Relaxed structures: P-43m Cu3VSe4(110) on Immm Na2PtO2(001)

1 cell of Cu3VSe4(110) on 3 of Na2PtO2(001), with [001] along [110]; the film is strained by +0.2% and −2.1% in the plane and +0.9% along its normal. The learned potential PET-MAD placed the film on the substrate, for up to three pairs of terminations. DFT then relaxed up to 6 Å on each side of the interface, with the rest of the substrate held and the rest of the film rigid, and the same atoms of each slab alone.

The interface (18 Cu, 24 Na, 24 O, 12 Pt, 24 Se and 6 V atoms), relaxed in r2SCAN+rVV10:
108
Lattice="3.1359 4.5388 0 -6.2719 4.5388 0 0 0 56" pbc="T T F"
Na -0.001 0.01 6.948
Na -3.137 4.548 6.948
Na -0.001 4.549 6.948
O -3.131 2.278 7.119
O 0.005 2.278 7.119
O -3.131 6.817 7.119
Pt -1.564 2.269 8.419
Pt -4.7 6.808 8.419
Pt -1.564 6.808 8.419
O -3.131 2.271 9.751
O 0.005 2.271 9.751
O -3.131 6.81 9.751
Na -3.139 4.54 10.136
Na -0.003 4.54 10.136
Na 3.133 4.54 10.136
Na -1.562 2.269 11.484
Na -4.698 6.808 11.484
Na -1.562 6.808 11.484
O -4.704 4.539 11.839
O -1.568 4.539 11.839
O 1.568 4.539 11.839
Pt 0 0 13.164
Pt -3.136 4.539 13.164
Pt 0 4.539 13.164
O -4.704 4.539 14.488
O -1.568 4.539 14.488
O 1.568 4.539 14.488
Na -1.568 2.269 14.81
Na 1.568 2.269 14.81
Na -1.568 6.808 14.81
Na 0 0 16.193
Na -3.136 4.539 16.193
Na 0 4.539 16.193
O -3.136 2.269 16.515
O 0 2.269 16.515
O -3.136 6.808 16.515
Pt -1.568 2.269 17.839
Pt 1.568 2.269 17.839
Pt -1.568 6.808 17.839
O 0.001 2.265 19.15
O -3.132 6.805 19.159
O -0.004 6.804 19.156
Na -3.133 4.53 19.467
Na -0.001 4.538 19.457
Na -3.135 9.075 19.478
Na 1.568 2.295 20.848
Na -1.557 2.238 20.872
Na -1.577 6.788 20.962
O -1.538 4.459 21.153
O -4.727 4.596 21.18
O 1.56 4.564 21.21
Pt -3.148 4.446 22.447
Pt 0 0.005 22.528
Pt 0.004 4.399 22.488
O -1.572 4.051 23.709
O -4.666 4.538 23.74
O 1.54 4.501 23.869
Na -2.587 2.102 24.099
Na 1.494 2.195 24.055
Cu -1.862 4.878 25.326
Se -2.177 7.143 25.511
Na 1.854 4.452 26.132
Se 0.987 1.564 27.287
Cu -4.56 3.803 27.431
Se -2.17 3.793 27.362
V -2.939 6.03 27.411
Cu 1.715 2.613 29.313
Se -2.175 7.146 29.346
Cu -1.401 4.894 29.358
Se 0.971 4.879 29.372
Cu -1.409 1.5 31.301
Se 0.962 1.545 31.3
Se -2.167 3.758 31.299
V 0.186 3.76 31.301
Se 0.965 4.861 33.227
Cu 1.73 2.608 33.289
Cu -1.407 4.877 33.268
Se -2.17 7.13 33.331
Se 0.969 1.488 35.257
Cu -4.545 3.769 35.258
Se -2.174 3.814 35.257
V -2.95 6.029 35.258
Cu 1.729 2.607 37.225
Cu -1.406 4.877 37.246
Se -2.171 7.131 37.185
Se 0.966 4.86 37.288
Cu -1.409 1.5 39.215
Se 0.962 1.545 39.214
Se -2.167 3.758 39.214
V 0.186 3.76 39.215
Se 0.965 4.861 41.142
Cu 1.73 2.608 41.203
Cu -1.407 4.877 41.182
Se -2.17 7.13 41.246
Se 0.969 1.488 43.171
Cu -4.545 3.769 43.172
Se -2.174 3.814 43.171
V -2.95 6.029 43.172
Cu 1.728 2.625 45.135
Se -2.17 7.127 45.092
Cu -1.435 4.853 45.174
Se 0.946 4.873 45.224
Se 1.006 1.492 47.106
V 0.143 3.762 47.13
Cu -1.398 1.482 47.172
Se -2.133 3.765 47.172
Cu 1.984 2.902 48.633
Se 0.896 4.861 49.076

The strained slab of P-43m Cu3VSe4(110) alone (18 Cu, 24 Se and 6 V atoms), relaxed in r2SCAN+rVV10:
48
Lattice="3.1359 4.5388 0 -6.2719 4.5388 0 0 0 38.4" pbc="T T F"
Se -2.179 7.106 7.375
Cu -1.263 5.053 7.705
Cu -4.502 3.734 9.286
Se -5.224 6.009 9.256
V -2.937 6.009 9.321
Se -2.1 3.732 9.368
Se -2.152 7.13 11.236
Cu 1.737 2.558 11.256
Se 0.998 4.831 11.346
Cu -1.377 4.887 11.322
Cu -1.379 1.47 13.265
Se 0.992 1.515 13.263
Se -2.137 3.728 13.263
V 0.216 3.73 13.264
Cu -1.376 4.847 15.231
Se 0.996 4.831 15.191
Cu 1.76 2.578 15.253
Se -2.14 7.1 15.295
Se 0.999 1.458 17.22
Cu -4.515 3.739 17.222
Se -2.144 3.784 17.22
V -2.92 5.999 17.221
Se -2.14 7.101 19.148
Cu 1.76 2.577 19.188
Cu -1.376 4.847 19.21
Se 0.996 4.83 19.252
Cu -1.379 1.47 21.179
Se 0.992 1.515 21.178
Se -2.137 3.728 21.177
V 0.216 3.73 21.178
Cu -1.376 4.847 23.145
Se 0.996 4.831 23.105
Cu 1.76 2.578 23.167
Se -2.14 7.1 23.209
Se 0.999 1.458 25.134
Cu -4.515 3.739 25.136
Se -2.144 3.784 25.135
V -2.92 5.999 25.136
Cu 1.759 2.595 27.099
Cu -1.405 4.823 27.137
Se -2.139 7.097 27.055
Se 0.976 4.843 27.188
Cu -1.368 1.452 29.135
Se -2.103 3.735 29.135
V 0.174 3.732 29.094
Se -5.236 6.001 29.07
Cu -4.258 7.411 30.597
Se 0.926 4.831 31.04
